Relaxed structures: Fm-3m VN(100) on Cmcm NiB(010)

1 cell of VN(100) on 1 of NiB(010), with [01-1] along [100]; the film is strained by +2.1% and +0.3% in the plane and −0.4% along its normal. The learned potential PET-MAD placed the film on the substrate, for up to three pairs of terminations. DFT then relaxed up to 6 Å on each side of the interface, with the rest of the substrate held and the rest of the film rigid, and the same atoms of each slab alone.

The interface (6 B, 6 N, 6 Ni and 6 V atoms), relaxed in r2SCAN+rVV10:
24
Lattice="2.9079 0 0 0 2.959 0 0 0 34.56" pbc="T T F"
Ni 0.002 0.741 6.613
B 1.454 2.22 7.024
B 1.455 0.741 8.052
Ni 2.906 2.22 8.661
Ni 1.452 0.74 10.148
B 0 2.219 10.71
B 2.907 0.739 11.716
Ni 1.454 2.218 12.288
Ni 0 0.736 13.783
B 1.454 2.215 14.383
B 1.454 0.735 15.375
Ni 0 2.214 15.933
V 1.453 0.733 17.926
N 2.907 2.209 17.86
N 1.453 0.732 19.923
V 2.906 2.208 19.878
V 1.454 0.733 21.975
N 2.907 2.209 21.963
N 1.452 0.737 23.993
V 2.906 2.217 23.993
N 0.005 2.218 26.019
V 1.458 0.737 26.112
V 0.001 2.218 27.912
N 1.459 0.741 28.146

The strained slab of Fm-3m VN(100) alone (6 N and 6 V atoms), relaxed in r2SCAN+rVV10:
12
Lattice="2.9079 0 0 0 2.959 0 0 0 24" pbc="T T F"
N 0.006 2.162 6.787
V 1.46 0.671 7.025
N 1.457 0.68 8.93
V 0.001 2.156 8.864
V 1.462 0.688 11.024
N 0.005 2.159 10.966
N 1.453 0.675 13.007
V 2.907 2.155 13.007
N 0.007 2.156 15.032
V 1.459 0.675 15.126
V 0.002 2.156 16.926
N 1.461 0.679 17.16
